Relaxed point defects in HgCdTeS (R3m)

Each is one defect in a periodic cell, named by the atoms that it adds and removes. Nearby atoms may have rearranged, and its site needn't be the most stable one. Unless it was free, the lattice is the bulk crystal's, which may come from another functional.

Na in place of one Cd atom (Cd11Hg12NaS12Te12, charge +1), relaxed in HSE06:
48
Lattice="-8.7535 2.5269 -7.1701 -2.1884 -8.8442 -7.1701 -10.9419 1.2635 7.1701" pbc="T T T"
S -10.907 -6.243 -11.937
Cd -10.921 -3.797 -11.075
Te -4.387 -7.587 -8.316
Te -11.088 -3.971 -8.255
Te -6.469 -3.758 -8.31
Te -15.524 -3.597 -8.316
Te -8.847 -0.195 -8.007
Hg -17.722 -5.046 -7.343
Hg -8.696 -4.955 -7.274
Hg -13.549 -5 -7.121
Hg -4.477 -5.168 -7.032
Hg -11.095 -1.539 -7.022
Hg -15.082 -1.182 -6.932
Na -11.013 -6.273 -5.322
S -8.624 -4.98 -4.753
S -17.623 -4.949 -4.77
S -13.347 -4.93 -4.636
S -6.538 -1.211 -4.574
S -4.311 -4.998 -4.542
S -19.663 -1.188 -4.461
S -10.93 -1.231 -4.513
S -15.306 -1.122 -4.465
S -13.102 2.615 -4.544
Cd -8.709 -2.554 -4.12
Cd -15.462 -6.196 -4.006
Cd -6.546 -6.194 -3.98
Cd -6.593 1.332 -3.979
Cd -10.892 1.353 -3.99
Cd -17.459 -2.513 -3.95
Cd -13.132 -2.494 -3.924
Cd -4.38 -2.468 -3.943
Cd -15.215 1.373 -3.644
Te -10.973 -6.845 -2.022
Te -8.647 -2.909 -1.202
Te -13.143 -2.738 -1.084
Te -4.282 -2.511 -1.088
Te -10.98 1.306 -1.103
Te -6.473 1.267 -1.133
Hg -8.744 -0.226 -0.908
Te -15.076 1.17 -0.883
Hg -17.396 0.039 0.009
Hg -12.908 -0.289 0.14
Hg -4.324 -0.027 0.106
Hg -10.886 -3.372 0.269
S -13.103 0.039 2.647
S -8.772 0.246 3.443
Cd -11.039 -1.211 3.585
Hg -10.87 1.22 6.945
